Relaxed point defects in ZnHfN2 (P3m1)

Each is one defect in a periodic cell, named by the atoms that it adds and removes. Nearby atoms may have rearranged, and its site needn't be the most stable one. Unless it was free, the lattice is the bulk crystal's, which may come from another functional.

N in place of one Hf atom (Hf17N37Zn18, charge -1), loosely relaxed in r2SCAN:
72
Lattice="9.7379 0 0 4.869 8.4333 0 0 0 10.5616" pbc="T T T"
Zn 4.868 2.799 0.026
Zn 9.738 0.161 0.061
Zn 8.261 2.727 0.094
Zn 11.213 2.724 0.093
N 1.742 0.861 0.933
N 8.011 0.863 0.943
N 4.872 0.919 1.02
N 3.243 3.74 1.039
N 6.504 3.741 1.037
N 9.741 3.888 0.988
N 4.87 6.588 1.041
N 8.125 6.578 0.996
N 11.351 6.57 0.988
Hf 6.63 7.437 2.096
Hf 12.832 7.43 2.1
Hf 3.177 1.869 2.359
Hf 6.551 1.865 2.356
Hf 8.165 4.55 2.402
Hf 11.314 4.556 2.398
Hf 9.738 7.487 2.399
Hf 4.868 4.68 2.452
N 9.713 1.329 2.916
N 4.873 2.79 3.329
N 6.502 5.679 3.311
N 12.983 5.687 3.313
N 8.077 8.396 3.318
N 11.398 8.396 3.322
N 7.959 2.844 3.449
N 1.788 2.864 3.45
N 9.74 5.613 3.356
N 9.724 0.321 3.499
Zn 4.866 2.804 5.247
Zn 6.527 5.635 5.236
Zn 12.951 5.627 5.238
Zn 8.105 8.427 5.249
Zn 8.116 2.82 5.319
Zn 11.345 2.821 5.316
Zn 9.739 5.597 5.278
Zn 11.369 8.426 5.252
Zn 4.869 8.427 5.497
N 1.625 0.942 6.321
N 8.12 0.944 6.327
N 4.873 0.954 6.287
N 3.257 3.766 6.346
N 6.488 3.769 6.345
N 4.875 6.569 6.309
N 8.11 6.564 6.306
N 11.376 6.56 6.31
N 9.741 3.752 6.356
Hf 3.234 1.881 7.647
Hf 6.47 1.876 7.648
Hf 4.853 4.667 7.629
Hf 9.722 7.48 7.596
Hf 9.722 1.881 7.722
Hf 8.099 4.671 7.668
Hf 11.342 4.673 7.672
Hf 6.484 7.481 7.7
Hf 12.957 7.48 7.693
N 3.26 0.002 8.58
N 6.468 0 8.584
N 4.863 2.813 8.633
N 3.245 5.622 8.632
N 6.485 5.622 8.635
N 9.732 5.645 8.61
N 14.601 8.429 8.649
N 1.625 2.811 8.661
N 8.103 2.812 8.662
Zn 3.326 0.07 10.497
Zn 6.422 0.072 10.501
Zn 9.736 5.624 10.545
Zn 3.257 5.498 10.55
Zn 6.484 5.503 10.553

N in place of one Hf atom (Hf17N37Zn18, charge -3), loosely relaxed in r2SCAN:
72
Lattice="9.7379 0 0 4.869 8.4333 0 0 0 10.5616" pbc="T T T"
Zn 4.857 2.832 0.019
Zn 6.475 5.612 0.004
Zn 12.964 5.614 0.008
Zn 9.717 0.223 0.079
Zn 8.251 2.778 0.087
Zn 11.183 2.768 0.092
N 1.72 0.915 0.928
N 7.991 0.926 0.939
N 4.853 0.966 1.001
N 3.221 3.798 1.013
N 6.483 3.796 1.004
N 9.719 3.953 0.965
N 4.849 6.604 0.994
N 8.093 6.644 0.999
N 11.352 6.648 1.007
Hf 12.902 7.548 2.188
Hf 6.514 7.551 2.189
Hf 3.145 1.942 2.342
Hf 9.715 7.563 2.346
Hf 6.536 1.96 2.358
Hf 11.29 4.648 2.362
Hf 4.83 4.746 2.414
Hf 8.102 4.671 2.369
N 3.201 0.04 3.307
N 6.498 0.044 3.314
N 4.824 2.86 3.3
N 9.716 5.682 3.336
N 12.979 5.741 3.318
N 6.433 5.76 3.314
N 9.733 0.113 3.437
N 9.673 1.407 3.41
N 1.829 2.994 3.434
N 7.715 3.093 3.501
Zn 8.725 2.454 4.962
Zn 4.957 2.819 5.22
Zn 6.566 5.483 5.219
Zn 3.225 5.569 5.245
Zn 8.115 8.397 5.232
Zn 11.412 8.416 5.241
Zn 1.714 2.726 5.289
Zn 9.756 5.567 5.255
Zn 4.926 8.205 5.357
N 1.643 0.89 6.33
N 4.887 0.938 6.27
N 8.166 0.887 6.319
N 9.776 3.716 6.314
N 8.121 6.534 6.285
N 11.382 6.544 6.3
N 3.266 3.736 6.357
N 6.442 3.77 6.401
N 4.877 6.495 6.384
Hf 6.489 1.875 7.583
Hf 8.093 4.619 7.603
Hf 9.743 7.459 7.592
Hf 9.729 1.835 7.666
Hf 3.253 1.852 7.653
Hf 11.346 4.636 7.665
Hf 4.868 4.656 7.669
Hf 6.499 7.459 7.683
Hf 12.972 7.463 7.685
N 1.631 2.781 8.647
N 4.876 2.77 8.629
N 8.123 2.783 8.626
N 6.518 5.602 8.63
N 9.73 5.615 8.573
N 12.956 5.605 8.636
N 8.146 8.404 8.574
N 11.346 8.423 8.563
N 4.879 8.413 8.651
Zn 3.282 0.075 10.505
Zn 6.432 0.093 10.5
Zn 9.713 5.694 10.521

N in place of one Hf atom (Hf17N37Zn18, charge -5), loosely relaxed in r2SCAN:
72
Lattice="9.7379 0 0 4.869 8.4333 0 0 0 10.5616" pbc="T T T"
Zn 4.869 2.811 0.063
Zn 8.248 2.776 0.09
Zn 11.224 2.774 0.089
Zn 6.522 5.666 0.076
Zn 12.963 5.66 0.071
Zn 9.734 0.291 0.174
N 1.818 0.924 0.822
N 7.919 0.926 0.822
N 9.741 3.917 0.907
N 4.87 0.942 1.001
N 3.239 3.773 1.002
N 6.515 3.773 0.993
N 4.873 6.545 1.018
N 8.143 6.618 0.981
N 11.347 6.611 0.99
Hf 3.125 1.907 2.345
Hf 6.594 1.906 2.342
Hf 9.726 7.53 2.293
Hf 8.135 4.612 2.366
Hf 11.315 4.631 2.361
Hf 4.86 4.723 2.418
Hf 6.383 7.634 2.352
Hf 13.066 7.632 2.35
N 9.733 0.508 2.765
N 3.241 0.031 3.33
N 6.492 0.034 3.331
N 4.863 2.806 3.287
N 6.528 5.608 3.303
N 12.952 5.604 3.31
N 9.73 5.661 3.332
N 1.809 2.961 3.425
N 7.913 2.952 3.435
N 4.856 7.834 3.751
Zn 3.218 0 5.235
Zn 6.52 0 5.235
Zn 4.872 2.824 5.202
Zn 3.257 5.61 5.217
Zn 6.495 5.614 5.213
Zn 9.739 5.602 5.236
Zn 8.179 2.78 5.263
Zn 11.311 2.78 5.258
Zn 9.74 0.017 5.488
N 4.875 0.969 6.286
N 9.745 3.757 6.337
N 8.098 6.564 6.295
N 11.391 6.563 6.296
N 1.626 0.961 6.358
N 8.121 0.962 6.367
N 3.268 3.764 6.362
N 6.481 3.769 6.364
N 4.876 6.526 6.434
Hf 6.475 1.881 7.647
Hf 9.725 7.49 7.579
Hf 3.235 1.881 7.653
Hf 9.726 1.873 7.722
Hf 4.857 4.682 7.689
Hf 8.092 4.674 7.653
Hf 11.355 4.677 7.654
Hf 6.464 7.48 7.71
Hf 12.975 7.476 7.703
N 4.866 2.796 8.648
N 8.109 2.828 8.63
N 11.364 2.828 8.63
N 9.735 5.647 8.567
N 8.142 8.426 8.55
N 11.327 8.429 8.552
N 9.733 0.012 8.669
N 6.511 5.624 8.663
N 12.962 5.623 8.659
Zn 3.311 0.005 10.506
Zn 6.426 0.004 10.508
Zn 9.738 5.686 10.535

N in place of one Hf atom (Hf17N37Zn18, charge -2, atomic moments summing to 0.7 μB), loosely relaxed in r2SCAN:
72
Lattice="9.7379 0 0 4.869 8.4333 0 0 0 10.5616" pbc="T T T"
Zn 4.876 2.816 0.015
Zn 9.741 0.203 0.062
Zn 8.273 2.757 0.084
Zn 11.217 2.753 0.083
N 1.732 0.897 0.929
N 8.027 0.9 0.93
N 4.876 0.943 0.994
N 3.247 3.77 1.011
N 6.511 3.77 1.007
N 9.747 3.927 0.96
N 4.876 6.586 0.992
N 8.12 6.617 0.981
N 11.362 6.613 0.98
Hf 6.591 7.485 2.115
Hf 12.879 7.481 2.12
Hf 3.178 1.91 2.349
Hf 6.57 1.904 2.345
Hf 8.15 4.607 2.38
Hf 11.319 4.609 2.376
Hf 4.867 4.703 2.43
Hf 9.731 7.536 2.364
N 3.213 0.005 3.307
N 6.527 0 3.306
N 4.879 2.818 3.305
N 6.484 5.716 3.299
N 9.742 5.659 3.333
N 13.005 5.724 3.298
N 9.733 0.091 3.441
N 9.749 1.301 3.415
N 1.893 2.977 3.453
N 7.865 2.963 3.451
Zn 4.87 2.801 5.222
Zn 6.527 5.603 5.222
Zn 12.956 5.596 5.22
Zn 8.098 8.425 5.232
Zn 11.382 8.425 5.232
Zn 8.165 2.781 5.289
Zn 11.304 2.776 5.285
Zn 9.742 5.607 5.253
Zn 4.869 8.346 5.436
N 1.621 0.927 6.317
N 8.13 0.929 6.32
N 4.876 0.952 6.278
N 3.262 3.761 6.341
N 6.49 3.761 6.346
N 9.744 3.751 6.332
N 4.879 6.536 6.332
N 8.113 6.56 6.293
N 11.379 6.559 6.293
Hf 3.231 1.882 7.634
Hf 6.476 1.871 7.636
Hf 4.851 4.668 7.629
Hf 9.725 7.481 7.585
Hf 9.723 1.86 7.695
Hf 8.098 4.662 7.656
Hf 11.352 4.663 7.654
Hf 6.485 7.478 7.687
Hf 12.957 7.477 7.681
N 1.622 2.808 8.64
N 4.868 2.801 8.619
N 8.111 2.807 8.64
N 6.495 5.616 8.619
N 9.737 5.639 8.58
N 12.976 5.619 8.621
N 4.866 8.424 8.638
N 8.132 8.431 8.569
N 11.339 8.428 8.574
Zn 3.312 0.086 10.497
Zn 6.444 0.089 10.5
Zn 3.264 5.55 10.549
Zn 6.486 5.551 10.548
Zn 9.742 5.666 10.522

N in place of one Hf atom (Hf17N37Zn18, charge -4, atomic moments summing to 0.7 μB), loosely relaxed in r2SCAN:
72
Lattice="9.7379 0 0 4.869 8.4333 0 0 0 10.5616" pbc="T T T"
Zn 4.882 2.792 0.028
Zn 3.254 5.629 0.013
Zn 9.763 0.187 0.09
Zn 8.281 2.745 0.118
Zn 11.263 2.757 0.09
N 1.794 0.89 0.859
N 8.04 0.891 0.936
N 9.775 3.904 0.929
N 4.905 6.513 0.916
N 8.168 6.572 0.91
N 4.9 0.941 0.962
N 6.538 3.741 0.985
N 3.26 3.76 0.999
N 11.395 6.593 0.986
Hf 6.556 7.483 2.12
Hf 9.778 7.506 2.27
Hf 13.053 7.594 2.311
Hf 3.147 1.864 2.366
Hf 6.584 1.886 2.381
Hf 8.173 4.59 2.358
Hf 11.348 4.603 2.351
Hf 4.883 4.686 2.362
N 5.149 8.36 3.148
N 6.386 0.025 3.321
N 4.869 2.811 3.288
N 9.762 5.631 3.31
N 3.292 5.676 3.289
N 6.516 5.656 3.27
N 8.159 8.419 3.279
N 1.814 2.926 3.416
N 7.907 2.963 3.444
N 8.984 0.302 3.861
Zn 3.223 0.015 5.187
Zn 6.494 0.057 5.224
Zn 4.891 2.84 5.207
Zn 6.512 5.641 5.191
Zn 9.744 5.643 5.219
Zn 12.985 5.674 5.209
Zn 8.171 2.782 5.28
Zn 11.31 2.821 5.262
Zn 9.736 0.084 5.559
N 1.631 0.981 6.335
N 4.866 0.997 6.295
N 3.258 3.802 6.331
N 6.477 3.794 6.345
N 9.736 3.774 6.333
N 4.875 6.601 6.335
N 8.111 6.589 6.273
N 11.382 6.609 6.283
N 8.075 1.017 6.469
Hf 3.223 1.911 7.626
Hf 4.845 4.71 7.632
Hf 8.088 4.707 7.628
Hf 11.347 4.706 7.641
Hf 9.717 7.521 7.571
Hf 6.476 1.905 7.677
Hf 6.476 7.516 7.671
Hf 12.94 7.524 7.695
Hf 9.701 1.926 7.751
N 3.261 0.029 8.547
N 6.442 0.019 8.598
N 9.736 0.03 8.647
N 4.84 2.854 8.622
N 11.364 2.862 8.64
N 6.495 5.657 8.599
N 9.729 5.674 8.553
N 12.964 5.654 8.613
N 8.099 2.877 8.673
Zn 3.352 0.036 10.487
Zn 6.495 0.011 10.545
Zn 6.532 5.557 10.541
Zn 9.769 5.661 10.512

Zn in place of one N atom (Hf18N35Zn19, charge +1), loosely relaxed in r2SCAN:
72
Lattice="9.7379 0 0 4.869 8.4333 0 0 0 10.5616" pbc="T T T"
Zn 8.106 2.816 0.005
Zn 11.253 3.119 0.021
Zn 6.498 5.597 0.009
Zn 9.784 5.63 0.008
Zn 12.926 5.563 0.006
Zn 8.364 8.12 -0.001
Zn 11.295 8.419 0.007
Zn 1.509 0.835 0.166
N 4.881 0.925 1.028
N 8.093 0.925 1.037
N 3.256 3.788 1.044
N 6.482 3.735 1.054
N 9.692 3.87 1.091
N 8.196 6.446 1.095
N 4.839 6.511 1.059
N 11.378 6.574 1.09
Hf 3.263 1.887 2.322
Hf 6.47 1.868 2.373
Hf 9.671 1.921 2.37
Hf 4.845 4.668 2.371
Hf 8.118 4.68 2.384
Hf 11.337 4.687 2.448
Hf 6.491 7.402 2.389
Hf 9.729 7.47 2.452
Hf 12.958 7.477 2.458
N 0.047 0.026 3.288
N 3.208 0.015 3.314
N 1.621 2.774 3.319
N 4.823 2.774 3.34
N 6.49 0.009 3.381
N 8.096 2.784 3.357
N 3.25 5.616 3.389
N 6.469 5.598 3.363
N 9.738 5.622 3.419
Zn 0.054 0.038 5.249
Zn 3.25 0.022 5.269
Zn 6.504 0.036 5.306
Zn 1.64 2.814 5.272
Zn 4.885 2.82 5.286
Zn 8.134 2.825 5.294
Zn 3.277 5.619 5.312
Zn 6.511 5.634 5.296
Zn 9.749 5.634 5.338
N 1.645 0.96 6.338
N 4.887 0.961 6.327
N 8.155 0.96 6.326
N 3.27 3.767 6.328
N 6.513 3.767 6.322
N 9.761 3.763 6.335
N 4.9 6.598 6.326
N 8.131 6.589 6.335
N 11.394 6.594 6.335
Hf 12.985 7.505 7.604
Hf 3.26 1.891 7.655
Hf 6.503 1.887 7.666
Hf 9.748 1.903 7.663
Hf 4.881 4.695 7.666
Hf 8.125 4.695 7.666
Hf 11.371 4.705 7.665
Hf 6.512 7.497 7.66
Hf 9.755 7.51 7.662
N 3.274 0.019 8.644
N 6.524 0.017 8.632
N 4.887 2.831 8.629
N 8.132 2.83 8.637
N 1.648 2.853 8.63
N 6.51 5.642 8.638
N 9.75 5.643 8.634
N 3.271 5.658 8.632
N 0.036 0.03 8.681
Zn 14.069 8.08 10.465
Zn 4.876 2.811 10.555

Zn in place of one N atom (Hf18N35Zn19, charge +3), loosely relaxed in r2SCAN:
72
Lattice="9.7379 0 0 4.869 8.4333 0 0 0 10.5616" pbc="T T T"
Zn 9.771 5.64 0.008
Zn 12.963 5.639 0.011
Zn 14.258 8.233 0.013
Zn 11.365 8.405 0.012
N 4.895 0.942 1.044
N 8.094 0.947 1.046
N 3.265 3.771 1.048
N 6.498 3.752 1.043
N 9.725 3.768 1.066
N 4.865 6.539 1.051
N 8.125 6.542 1.067
N 11.365 6.564 1.09
Hf 8.118 4.689 2.34
Hf 3.322 1.916 2.389
Hf 6.485 1.865 2.355
Hf 9.657 1.916 2.392
Hf 4.859 4.687 2.352
Hf 6.489 7.399 2.393
Hf 11.355 4.694 2.46
Hf 9.744 7.486 2.457
Hf 12.96 7.483 2.457
N 0.038 0.022 3.286
N 3.206 0.025 3.285
N 1.625 2.765 3.285
N 4.861 2.807 3.345
N 8.115 2.803 3.345
N 6.485 5.625 3.348
N 6.492 0.015 3.386
N 3.258 5.616 3.385
N 9.727 5.617 3.385
Zn 0.006 0.003 5.231
Zn 3.239 0.004 5.232
Zn 1.623 2.803 5.232
Zn 6.497 0.01 5.318
Zn 4.906 2.832 5.282
Zn 8.082 2.831 5.281
Zn 3.259 5.618 5.317
Zn 6.494 5.586 5.283
Zn 9.731 5.618 5.318
N 1.629 0.943 6.293
N 4.864 0.941 6.317
N 8.13 0.936 6.316
N 3.243 3.747 6.316
N 9.754 3.747 6.316
N 6.498 3.753 6.317
N 4.872 6.576 6.314
N 8.118 6.577 6.316
N 11.366 6.563 6.374
Hf 3.28 1.894 7.537
Hf 9.689 1.885 7.541
Hf 6.478 7.446 7.541
Hf 6.482 1.864 7.671
Hf 4.858 4.68 7.67
Hf 8.105 4.679 7.674
Hf 11.354 4.678 7.656
Hf 9.732 7.492 7.658
Hf 12.971 7.487 7.662
N 4.861 2.808 8.612
N 8.123 2.806 8.612
N 6.491 5.633 8.613
N 9.741 5.626 8.637
N 12.98 5.624 8.639
N 11.359 8.43 8.639
N 0.055 0.034 8.673
N 3.188 0.032 8.668
N 1.622 2.749 8.672
Zn 1.627 0.941 9.817
Zn 4.885 2.816 10.537
Zn 8.101 2.81 10.537
Zn 6.485 5.603 10.538
Zn 11.369 3.235 10.56
Zn 8.483 8.228 10.56

Zn in place of one N atom (Hf18N35Zn19, charge +5), loosely relaxed in r2SCAN:
72
Lattice="9.7379 0 0 4.869 8.4333 0 0 0 10.5616" pbc="T T T"
Zn 9.776 5.641 0.016
Zn 12.959 5.637 0.017
Zn 11.365 8.399 0.017
N 4.87 0.951 1.056
N 8.13 0.951 1.058
N 3.253 3.737 1.06
N 9.742 3.736 1.069
N 6.5 3.755 1.051
N 4.889 6.564 1.061
N 8.108 6.566 1.067
N 11.369 6.564 1.094
Hf 6.485 1.856 2.343
Hf 4.855 4.682 2.337
Hf 8.116 4.682 2.329
Hf 3.352 1.935 2.46
Hf 9.618 1.929 2.462
Hf 11.349 4.693 2.479
Hf 6.481 7.353 2.454
Hf 9.739 7.479 2.474
Hf 12.958 7.48 2.475
N 0.041 0.019 3.292
N 3.198 0.024 3.286
N 1.623 2.76 3.294
N 6.49 0.02 3.385
N 4.884 2.815 3.369
N 8.097 2.822 3.368
N 3.264 5.608 3.385
N 6.493 5.597 3.373
N 9.72 5.612 3.386
Zn 0.011 0.005 5.233
Zn 3.232 0.005 5.227
Zn 1.62 2.796 5.234
Zn 6.499 0.028 5.313
Zn 4.93 2.85 5.293
Zn 8.058 2.85 5.293
Zn 3.271 5.616 5.314
Zn 6.491 5.557 5.296
Zn 9.719 5.613 5.314
N 1.628 0.944 6.289
N 4.863 0.935 6.322
N 8.127 0.94 6.32
N 3.239 3.753 6.326
N 6.494 3.756 6.334
N 9.751 3.755 6.327
N 4.87 6.579 6.321
N 8.122 6.58 6.325
N 11.365 6.569 6.378
Hf 3.311 1.912 7.484
Hf 9.662 1.904 7.491
Hf 6.482 7.418 7.492
Hf 11.356 4.695 7.643
Hf 9.752 7.484 7.641
Hf 6.482 1.879 7.701
Hf 4.87 4.676 7.706
Hf 8.104 4.682 7.705
Hf 12.951 7.476 7.65
N 4.851 2.804 8.62
N 8.13 2.804 8.618
N 6.491 5.645 8.619
N 9.746 5.63 8.649
N 12.977 5.629 8.649
N 11.36 8.432 8.647
N 0.057 0.037 8.682
N 3.188 0.038 8.684
N 1.625 2.752 8.676
Zn 1.625 0.944 9.524
Zn 4.886 2.808 10.542
Zn 8.105 2.807 10.54
Zn 11.365 3.334 10.508
Zn 6.493 5.612 10.54
Zn 8.578 8.173 10.507
Zn 14.153 8.171 10.511

Zn in place of one N atom (Hf18N35Zn19, charge -1), loosely relaxed in r2SCAN:
72
Lattice="9.7379 0 0 4.869 8.4333 0 0 0 10.5616" pbc="T T T"
Zn 4.873 2.813 0.021
Zn 8.11 2.82 0.013
Zn 11.354 3.152 0.02
Zn 6.494 5.616 0.008
Zn 9.771 5.644 0.005
Zn 12.975 5.631 0.004
Zn 8.401 8.261 0.018
Zn 14.335 8.279 0.009
Zn 11.362 8.425 0.005
Zn 1.631 0.947 0.447
N 6.5 3.759 1.043
N 4.98 0.938 1.07
N 8.006 0.943 1.066
N 3.292 3.853 1.067
N 9.705 3.867 1.057
N 4.812 6.468 1.062
N 8.196 6.475 1.056
N 11.375 6.575 1.074
Hf 3.282 1.894 2.337
Hf 9.693 1.895 2.309
Hf 6.488 7.447 2.303
Hf 6.488 1.861 2.386
Hf 4.857 4.688 2.384
Hf 8.119 4.688 2.382
Hf 11.356 4.684 2.43
Hf 9.735 7.49 2.429
Hf 12.969 7.487 2.411
N 0.043 0.027 3.293
N 3.219 0.02 3.319
N 1.625 2.784 3.323
N 6.495 5.629 3.349
N 4.878 2.821 3.356
N 8.118 2.816 3.352
N 9.748 5.631 3.396
N 12.977 5.635 3.394
N 11.366 8.426 3.394
Zn 0.019 0.008 5.24
Zn 3.233 0.004 5.262
Zn 6.492 0 5.31
Zn 1.624 2.793 5.265
Zn 4.864 2.803 5.283
Zn 8.123 2.804 5.278
Zn 3.252 5.616 5.31
Zn 6.493 5.624 5.275
Zn 9.733 5.616 5.312
N 1.627 0.941 6.336
N 4.867 0.945 6.328
N 8.123 0.946 6.32
N 3.254 3.742 6.329
N 9.74 3.743 6.327
N 6.496 3.75 6.326
N 4.879 6.564 6.316
N 8.113 6.565 6.324
N 11.363 6.56 6.327
Hf 12.965 7.481 7.647
Hf 3.233 1.86 7.683
Hf 6.477 1.86 7.656
Hf 9.718 1.858 7.672
Hf 4.851 4.669 7.654
Hf 8.1 4.671 7.656
Hf 11.343 4.673 7.651
Hf 6.471 7.477 7.666
Hf 9.723 7.482 7.652
N 4.869 2.808 8.639
N 8.106 2.808 8.633
N 11.354 2.827 8.625
N 3.243 5.615 8.62
N 6.486 5.614 8.63
N 9.729 5.615 8.622
N 8.128 8.415 8.622
N 11.355 8.431 8.622
N 14.575 8.409 8.604

Zn in place of one N atom (Hf18N35Zn19, charge -3), loosely relaxed in r2SCAN:
72
Lattice="9.7379 0 0 4.869 8.4333 0 0 0 10.5616" pbc="T T T"
Zn 4.868 2.808 0.023
Zn 8.108 2.824 0.014
Zn 6.501 5.63 0.012
Zn 1.629 0.948 0.496
N 4.985 0.937 1.04
N 8.011 0.953 1.038
N 6.498 3.761 1.033
N 3.298 3.859 1.038
N 9.694 3.862 1.029
N 4.821 6.474 1.036
N 8.188 6.477 1.029
N 11.375 6.574 1.019
Hf 9.76 1.863 2.235
Hf 6.486 7.531 2.237
Hf 3.206 1.861 2.259
Hf 6.488 1.873 2.407
Hf 4.865 4.69 2.399
Hf 8.11 4.687 2.395
Hf 11.354 4.678 2.385
Hf 9.719 7.504 2.378
Hf 12.984 7.502 2.386
N 11.361 2.852 3.331
N 8.145 8.424 3.33
N 14.576 8.423 3.322
N 4.878 2.823 3.352
N 8.109 2.818 3.357
N 6.49 5.626 3.353
N 9.75 5.638 3.36
N 12.973 5.64 3.367
N 11.362 8.423 3.367
Zn 1.63 2.808 5.245
Zn 4.868 8.42 5.232
Zn 8.119 8.423 5.242
Zn 4.869 2.803 5.262
Zn 8.117 2.802 5.26
Zn 3.258 5.612 5.276
Zn 6.497 5.61 5.259
Zn 9.734 5.605 5.271
Zn 11.366 8.431 5.273
N 1.627 0.94 6.307
N 4.882 0.949 6.31
N 8.11 0.943 6.308
N 3.268 3.749 6.311
N 6.499 3.749 6.346
N 9.727 3.746 6.306
N 4.882 6.546 6.308
N 8.116 6.546 6.301
N 11.367 6.557 6.286
Hf 6.477 1.862 7.642
Hf 9.725 1.863 7.64
Hf 4.852 4.669 7.644
Hf 8.097 4.669 7.647
Hf 11.345 4.682 7.626
Hf 6.473 7.482 7.638
Hf 9.73 7.479 7.617
Hf 12.964 7.484 7.629
Hf 3.229 1.856 7.666
N 8.144 8.4 8.545
N 14.572 8.407 8.549
N 4.871 2.806 8.63
N 8.111 2.806 8.624
N 11.351 2.845 8.553
N 3.244 5.616 8.604
N 6.488 5.618 8.622
N 9.734 5.617 8.601
N 11.358 8.428 8.606
Zn 11.376 3.106 10.523
Zn 8.366 8.304 10.52
Zn 14.365 8.296 10.52
Zn 9.771 5.641 10.555
Zn 12.978 5.64 10.558
Zn 11.371 8.429 10.557

Zn in place of one N atom (Hf18N35Zn19, charge +2, atomic moments summing to 0.6 μB), loosely relaxed in r2SCAN:
72
Lattice="9.7379 0 0 4.869 8.4333 0 0 0 10.5616" pbc="T T T"
Zn 8.1 2.82 0.001
Zn 6.495 5.606 0.001
Zn 9.775 5.636 0.034
Zn 12.957 5.617 0.031
Zn 14.214 8.196 0.01
Zn 11.346 8.416 0.033
Zn 11.334 3.149 0.084
Zn 8.415 8.214 0.061
N 4.908 0.941 1.05
N 8.099 0.946 1.055
N 3.275 3.798 1.056
N 6.495 3.751 1.059
N 9.709 3.826 1.086
N 4.864 6.535 1.066
N 8.163 6.499 1.088
N 11.378 6.575 1.11
Hf 3.277 1.897 2.343
Hf 6.478 1.868 2.383
Hf 9.663 1.927 2.385
Hf 4.851 4.673 2.38
Hf 8.116 4.682 2.373
Hf 6.494 7.398 2.389
Hf 11.349 4.7 2.478
Hf 9.741 7.476 2.476
Hf 12.964 7.485 2.474
N 0.053 0.031 3.285
N 3.209 0.024 3.309
N 1.624 2.776 3.318
N 4.836 2.788 3.349
N 6.494 0.014 3.405
N 8.108 2.801 3.366
N 3.258 5.622 3.409
N 6.48 5.618 3.367
N 9.733 5.621 3.419
Zn 0.022 0.014 5.233
Zn 3.247 0.005 5.254
Zn 6.494 0.01 5.335
Zn 1.627 2.813 5.26
Zn 4.894 2.822 5.286
Zn 8.09 2.827 5.295
Zn 3.255 5.616 5.338
Zn 6.495 5.59 5.293
Zn 9.741 5.621 5.347
N 1.632 0.947 6.313
N 4.867 0.942 6.344
N 8.137 0.937 6.336
N 3.246 3.751 6.346
N 6.496 3.753 6.328
N 9.753 3.751 6.349
N 4.876 6.585 6.336
N 8.123 6.577 6.342
N 11.371 6.569 6.39
Hf 3.267 1.886 7.584
Hf 9.704 1.891 7.581
Hf 6.492 7.456 7.575
Hf 6.486 1.873 7.687
Hf 4.865 4.678 7.685
Hf 8.108 4.682 7.689
Hf 11.355 4.683 7.706
Hf 9.735 7.491 7.698
Hf 12.965 7.485 7.669
N 4.865 2.81 8.632
N 8.124 2.811 8.632
N 6.493 5.636 8.632
N 0.053 0.031 8.689
N 3.208 0.026 8.683
N 6.498 0.005 8.655
N 1.626 2.767 8.689
N 3.254 5.63 8.655
N 9.736 5.625 8.66
Zn 1.606 0.913 9.911
Zn 4.895 2.823 10.559

Zn in place of one N atom (Hf18N35Zn19, charge +4, atomic moments summing to 0.6 μB), loosely relaxed in r2SCAN:
72
Lattice="9.7379 0 0 4.869 8.4333 0 0 0 10.5616" pbc="T T T"
Zn 9.773 5.64 0.014
Zn 12.961 5.638 0.014
Zn 11.364 8.401 0.014
N 6.498 3.754 1.046
N 4.882 0.945 1.05
N 8.112 0.947 1.051
N 3.258 3.755 1.051
N 9.735 3.753 1.066
N 4.877 6.552 1.055
N 8.117 6.554 1.067
N 11.368 6.564 1.093
Hf 6.484 1.863 2.35
Hf 4.853 4.679 2.345
Hf 8.118 4.683 2.336
Hf 3.338 1.928 2.423
Hf 9.637 1.924 2.424
Hf 6.485 7.384 2.42
Hf 11.352 4.693 2.47
Hf 9.742 7.482 2.467
Hf 12.958 7.481 2.468
N 0.037 0.022 3.29
N 3.205 0.028 3.287
N 1.625 2.762 3.29
N 6.49 0.019 3.386
N 4.872 2.81 3.361
N 8.106 2.811 3.358
N 3.262 5.611 3.387
N 6.487 5.614 3.355
N 9.723 5.614 3.386
Zn 0.008 0.005 5.233
Zn 3.237 0.005 5.232
Zn 1.622 2.801 5.234
Zn 6.497 0.02 5.317
Zn 4.916 2.838 5.291
Zn 8.073 2.838 5.288
Zn 3.266 5.616 5.317
Zn 6.493 5.574 5.286
Zn 9.726 5.615 5.318
N 1.628 0.945 6.288
N 4.865 0.937 6.325
N 8.129 0.937 6.321
N 3.24 3.75 6.325
N 6.497 3.756 6.323
N 9.754 3.751 6.322
N 4.871 6.578 6.32
N 8.12 6.578 6.321
N 11.365 6.566 6.376
Hf 3.292 1.9 7.513
Hf 9.678 1.895 7.518
Hf 6.482 7.437 7.517
Hf 6.485 1.875 7.688
Hf 4.866 4.676 7.689
Hf 8.106 4.678 7.69
Hf 11.352 4.689 7.651
Hf 9.742 7.484 7.652
Hf 12.958 7.481 7.657
N 6.49 -0.001 8.643
N 4.856 2.805 8.617
N 8.129 2.805 8.618
N 6.492 5.64 8.616
N 9.743 5.627 8.646
N 12.98 5.625 8.643
N 0.056 0.035 8.674
N 3.189 0.035 8.675
N 1.623 2.75 8.672
Zn 1.626 0.941 9.669
Zn 4.884 2.811 10.54
Zn 8.103 2.809 10.541
Zn 11.365 3.294 10.525
Zn 6.49 5.607 10.539
Zn 8.537 8.195 10.525
Zn 14.196 8.196 10.53
